Relaxed surfaces of Ti8ON7 (Fm-3m)

Miller indices refer to the conventional cell with roughly a = 8.5 Å. A slab's termination, or an adsorbate's site, needn't be the most stable one. Unless it was free, the lattice is the bulk crystal's, which may come from another functional.

A (511) slab (49 N, 7 O and 56 Ti atoms), relaxed in r2SCAN+rVV10 with the first 44 atoms held:
112
Lattice="5.9864 0 0 -2.9932 15.5531 0 0 0 26.105" pbc="T T F"
N 1.497 6.624 10.998
N 4.49 6.624 10.998
N 0 14.401 10.998
N 2.993 14.401 10.998
Ti 2.993 8.09 11.316
Ti 1.431 0.225 11.388
Ti 4.555 0.225 11.388
Ti 0 8.065 11.405
N 0 1.728 11.813
O 2.993 1.728 11.813
N -1.497 9.505 11.813
N 1.497 9.505 11.813
Ti 1.431 3.231 12.238
Ti 4.555 3.231 12.238
Ti 2.993 10.945 12.22
Ti 0 10.92 12.309
N 0 4.608 12.627
N 2.993 4.608 12.627
N -1.497 12.385 12.627
N 1.497 12.385 12.627
Ti 2.993 13.85 12.946
Ti 1.431 5.985 13.017
Ti 4.555 5.985 13.017
Ti 0 13.825 13.035
N 0 7.489 13.442
O 2.993 7.489 13.442
N -1.497 15.265 13.442
N 1.497 15.265 13.442
Ti 0 1.152 13.849
Ti 2.993 1.127 13.939
Ti -1.431 8.992 13.867
Ti 1.431 8.992 13.867
N 1.497 2.592 14.257
N 4.49 2.592 14.257
N 0 10.369 14.257
N 2.993 10.369 14.257
Ti 0 4.058 14.575
Ti -1.431 11.746 14.646
Ti 1.431 11.746 14.646
Ti 2.993 4.032 14.664
N 1.497 5.472 15.071
N 4.49 5.472 15.071
N 0 13.249 15.071
O 2.993 13.249 15.071
Ti 4.534 1.796 7.493
Ti 2.989 9.584 7.475
N 3.084 2.991 7.745
N -0.066 3.029 7.757
N -1.569 10.776 7.764
N 1.566 10.779 7.767
Ti 1.583 4.187 8.258
Ti 0.005 12.033 8.259
Ti 4.465 4.392 8.368
Ti 2.991 12.187 8.356
N 2.968 5.748 8.495
O 0.008 5.782 8.546
N -1.474 13.539 8.519
N 1.47 13.525 8.527
Ti -0.02 14.869 9.045
Ti 1.531 7.145 9.058
Ti 4.449 7.175 9.064
Ti 3.008 14.91 9.053
N 4.502 0.853 9.274
N 2.982 8.614 9.27
N 1.515 0.825 9.381
N 0 8.587 9.355
Ti 2.952 2.242 9.682
Ti -1.5 9.957 9.723
Ti 1.497 9.958 9.73
Ti 0.064 2.249 9.754
N 1.504 3.719 10.197
N 4.483 3.72 10.214
O 0 11.497 10.191
N 2.993 11.509 10.204
Ti 2.982 5.171 10.616
Ti 1.548 13.014 10.637
Ti 0 5.149 10.661
Ti -1.547 13.005 10.658
Ti -0.005 6.914 15.43
Ti 2.99 6.887 15.516
Ti 1.444 14.746 15.471
Ti -1.445 14.753 15.462
N 0.001 0.581 15.885
N 2.997 0.603 15.88
N -1.493 8.37 15.877
N 1.493 8.358 15.859
Ti -0.055 9.867 16.247
Ti 1.511 2.012 16.289
Ti 4.485 2.008 16.285
Ti 3.055 9.855 16.285
O 0.001 3.486 16.625
N -1.503 11.283 16.716
N 3.002 3.455 16.8
N 1.5 11.218 16.78
Ti 1.53 5.019 17.038
Ti 4.455 5.037 17.043
Ti -0.02 12.729 17.013
Ti 3.029 12.775 17.094
N 1.533 14.111 17.532
N -0.011 6.299 17.565
N 3.007 6.321 17.599
N -1.511 14.087 17.57
Ti 1.524 7.666 17.713
Ti 0.008 15.446 17.737
Ti -0.002 0.067 17.8
Ti 4.423 7.789 17.777
N 1.572 1.346 18.307
N 4.424 1.34 18.307
O 0.062 9.095 18.295
N 2.927 9.111 18.31
Ti 1.526 10.306 18.511
Ti 2.998 2.524 18.569

A (511) slab (49 N, 7 O and 56 Ti atoms), relaxed in r2SCAN+rVV10 with the first 44 atoms held:
112
Lattice="5.9864 0 0 -2.9932 15.5531 0 0 0 27.7343" pbc="T T F"
Ti 2.993 2.329 11.741
Ti 0 2.304 11.831
Ti -1.562 10.018 11.813
Ti 1.562 10.018 11.813
N 1.497 3.744 12.238
N 4.49 3.744 12.238
O 0 11.521 12.238
N 2.993 11.521 12.238
Ti 2.993 5.184 12.645
Ti 0 5.159 12.734
Ti -1.562 13.024 12.663
Ti 1.562 13.024 12.663
N 1.497 6.624 13.053
N 4.49 6.624 13.053
N 0 14.401 13.053
N 2.993 14.401 13.053
Ti 1.431 0.225 13.442
Ti 4.555 0.225 13.442
Ti 2.993 8.09 13.371
Ti 0 8.065 13.46
N 0 1.728 13.867
O 2.993 1.728 13.867
N -1.497 9.505 13.867
N 1.497 9.505 13.867
Ti 1.431 3.231 14.292
Ti 4.555 3.231 14.292
Ti 2.993 10.945 14.274
Ti 0 10.92 14.364
N 0 4.608 14.682
N 2.993 4.608 14.682
N -1.497 12.385 14.682
N 1.497 12.385 14.682
Ti 2.993 13.85 15
Ti 1.431 5.985 15.071
Ti 4.555 5.985 15.071
Ti 0 13.825 15.089
N 0 7.489 15.496
O 2.993 7.489 15.496
N -1.497 15.265 15.496
N 1.497 15.265 15.496
Ti 0 1.152 15.904
Ti -1.431 8.992 15.922
Ti 1.431 8.992 15.922
Ti 2.993 1.127 15.993
N 4.507 2.319 7.469
Ti -0.081 3.563 7.907
Ti 3.07 3.553 7.908
N 1.495 4.998 8.086
N 4.505 4.991 8.208
Ti 2.977 6.349 8.711
Ti 0.044 6.352 8.68
N -1.482 7.809 8.949
N 1.487 7.814 8.944
Ti 4.495 1.533 9.296
Ti 1.485 1.521 9.528
Ti -0.006 9.205 9.512
Ti 2.991 9.205 9.496
N -0.009 2.897 9.801
N 2.999 2.861 9.782
N -1.484 10.672 9.752
N 1.484 10.675 9.752
Ti 1.542 4.291 10.217
Ti 4.442 4.272 10.23
Ti 0.006 12.08 10.29
Ti 2.991 12.057 10.314
N 1.482 13.503 10.537
O 0 5.801 10.615
N 2.992 5.782 10.613
N -1.479 13.5 10.562
Ti 4.425 7.274 11.05
Ti 0.017 14.883 11.019
Ti 2.978 14.892 11.009
Ti 1.553 7.275 11.062
N 4.485 0.849 11.403
N 1.502 0.858 11.404
N 2.992 8.65 11.418
N -0.002 8.652 11.417
N 1.493 2.583 16.301
N 4.497 2.581 16.303
N 2.994 10.39 16.338
N -0.003 10.413 16.374
Ti 0.001 4.036 16.635
Ti 2.998 4.016 16.694
Ti -1.458 11.842 16.671
Ti 1.423 11.803 16.881
N 1.5 5.442 17.106
N 4.495 5.439 17.099
O 2.995 13.302 17.088
N -0.025 13.292 17.154
Ti -1.441 14.803 17.448
Ti 1.435 14.782 17.436
Ti -0.007 6.86 17.482
Ti 3.012 6.855 17.532
N -1.493 8.325 17.924
N 1.504 8.335 17.925
N -0.001 0.557 18.004
N 2.996 0.533 18.072
Ti 1.564 1.97 18.208
Ti 4.424 1.969 18.21
Ti 0.075 9.777 18.404
Ti 2.922 9.794 18.467
N 1.507 11.063 18.643
O 0.006 3.412 18.735
N 2.997 3.402 18.821
Ti 1.549 4.896 19.01
Ti 4.442 4.913 19.013
N 0.01 6.181 19.572
N 3 6.219 19.588
Ti 1.547 7.706 19.824
Ti 4.464 7.755 19.812
O 0.01 8.885 20.2
N 3.002 8.907 20.207

A (311) slab (35 N, 5 O and 40 Ti atoms), relaxed in r2SCAN+rVV10 with the first 36 atoms held:
80
Lattice="5.9864 0 0 -2.9932 9.9273 0 0 0 28.7394" pbc="T T F"
Ti 2.993 4.512 11.817
Ti -1.562 9.417 11.789
Ti 1.562 9.417 11.789
Ti 0 4.473 11.901
N 0 0.902 12.455
O 2.993 0.902 12.455
N -1.497 5.866 12.455
N 1.497 5.866 12.455
Ti 2.993 7.259 13.01
Ti 1.431 2.315 13.121
Ti 4.555 2.315 13.121
Ti 0 7.22 13.093
N 0 3.61 13.732
N 2.993 3.61 13.732
N -1.497 8.574 13.732
N 1.497 8.574 13.732
Ti -1.431 4.904 14.342
Ti 1.431 4.904 14.342
Ti 0 0 14.37
Ti 0 9.888 14.454
N 1.497 1.354 15.008
N 4.49 1.354 15.008
N 0 6.317 15.008
O 2.993 6.317 15.008
Ti 0 2.747 15.562
Ti 2.993 2.707 15.646
Ti -1.431 7.73 15.674
Ti 1.431 7.73 15.674
N 1.497 4.061 16.284
N 4.49 4.061 16.284
N 0 9.025 16.284
N 2.993 9.025 16.284
Ti 1.562 0.392 16.894
Ti 4.424 0.392 16.894
Ti 0 5.415 16.922
Ti 2.993 5.375 17.006
O 0.01 0.27 7.514
Ti 1.453 1.448 8.172
Ti 4.531 1.407 8.184
N 2.998 2.774 8.525
N 0 2.784 8.635
N -1.446 7.83 8.757
Ti 3.082 9.025 9.152
Ti 1.569 3.973 9.368
Ti 4.418 3.972 9.365
Ti -0.066 8.99 9.359
N 1.494 0.441 9.919
N 4.502 0.446 9.909
N 2.977 5.392 9.855
O 0.009 5.37 9.953
Ti -1.582 6.779 10.416
Ti 3.002 1.835 10.485
Ti -0.001 1.787 10.579
Ti 1.558 6.717 10.595
N 2.994 8.103 11.101
N 1.496 3.159 11.189
N 4.493 3.159 11.189
N 0.007 8.109 11.155
O -0.001 1.791 17.553
N 2.998 1.796 17.559
N -1.502 6.779 17.592
N 1.496 6.773 17.588
Ti 1.547 3.188 18.19
Ti 4.436 3.223 18.171
Ti -0.026 8.195 18.16
Ti 2.995 8.155 18.385
N -0.006 4.496 18.84
N 1.505 9.513 18.844
N 2.995 4.534 18.861
N -1.497 9.501 18.866
Ti 2.979 0.935 19.349
Ti 0.044 0.938 19.379
Ti 1.557 5.9 19.4
Ti -1.592 5.843 19.661
N 2.948 7.077 19.98
N 4.517 2.193 20.062
N 1.501 2.183 20.183
Ti 3.085 3.517 20.589
Ti -0.075 3.557 20.579
N 4.509 4.667 21.251
